Relaxed point defects in Pb2ZnB2O6 (C2/m)

Each is one defect in a periodic cell, named by the atoms that it adds and removes. Nearby atoms may have rearranged, and its site needn't be the most stable one. Unless it was free, the lattice is the bulk crystal's, which may come from another functional.

One O vacancy (B16O47Pb16Zn8), relaxed in r2SCAN:
87
Lattice="0 10.338 0 9.2567 -15.5069 0.0813 5.3858 0 -11.0202" pbc="T T T"
Zn 10.03 -7.758 -10.816
Zn 10.03 -2.58 -10.816
O 7.381 5.169 -10.075
O 11.903 -7.764 -9.965
O 11.903 -2.574 -9.965
B 8.837 0 -9.922
B 13.26 -12.932 -9.806
B 13.26 -7.744 -9.806
O 13.976 -14.107 -9.73
O 13.964 -11.74 -9.673
O 13.964 -8.936 -9.673
O 13.976 -6.569 -9.73
B 8.707 -5.169 -9.665
O 9.343 -6.371 -9.471
O 9.343 -3.967 -9.471
O 9.296 -1.196 -9.477
O 9.296 1.196 -9.477
Pb 6.953 -2.783 -9.372
Pb 6.953 2.783 -9.372
Pb 11.889 -10.338 -9.061
Pb 11.792 -5.169 -9.11
Pb 9.859 -7.819 -7.328
Pb 9.859 -2.519 -7.328
O 12.322 -14.132 -7.079
O 12.322 -6.543 -7.079
Pb 5.441 0 -7.068
O 12.226 -11.75 -6.908
O 12.226 -8.926 -6.908
Pb 5.433 5.169 -6.916
B 3.661 2.57 -6.815
B 3.661 7.768 -6.815
O 7.651 -6.347 -6.712
O 7.651 -3.991 -6.712
O 7.684 -1.182 -6.686
O 7.684 1.182 -6.686
B 8.375 -5.169 -6.623
B 8.387 0 -6.585
O 9.729 -5.169 -6.507
O 9.748 -10.338 -6.414
O 4.918 -2.578 -6.26
O 4.918 2.578 -6.26
Zn 11.588 -5.169 -5.747
Zn 11.637 -10.338 -5.551
Zn 7.483 -7.737 -5.254
Zn 7.483 -2.601 -5.254
O 4.972 0 -4.715
O 5.048 5.169 -4.652
O 9.432 -7.8 -4.602
O 9.432 -2.538 -4.602
B 10.767 -12.879 -4.352
B 10.767 -7.797 -4.352
O 2.249 1.463 -4.448
O 2.249 8.875 -4.448
B 6.226 0 -4.152
B 6.304 -5.169 -4.098
O 2.2 3.796 -4.139
O 2.2 6.542 -4.139
Pb 4.363 -2.453 -3.909
O 6.868 -1.192 -3.883
O 6.868 1.192 -3.883
Pb 4.363 2.453 -3.909
O 6.967 -6.357 -3.848
O 6.967 -3.981 -3.848
Pb 9.175 -10.338 -3.601
Pb 9.363 -5.169 -3.541
Pb 7.105 -7.734 -1.79
Pb 7.105 -2.604 -1.79
Pb 2.659 5.169 -1.615
O 9.411 -14.1 -1.48
O 9.439 -11.726 -1.488
O 9.439 -8.95 -1.488
O 9.411 -6.576 -1.48
O 4.902 -1.185 -1.252
O 4.902 1.185 -1.252
B 0.816 2.589 -1.275
B 0.816 7.749 -1.275
O 4.804 -6.348 -1.249
O 4.804 -3.99 -1.249
Pb 2.678 0 -1.248
B 5.513 -5.169 -1.106
B 5.597 0 -1.089
O 6.852 -5.169 -0.861
O 6.923 -10.338 -0.786
O 2.042 -2.593 -0.663
O 2.042 2.593 -0.663
Zn 8.832 -10.338 -0.125
Zn 8.75 -5.169 -0.149
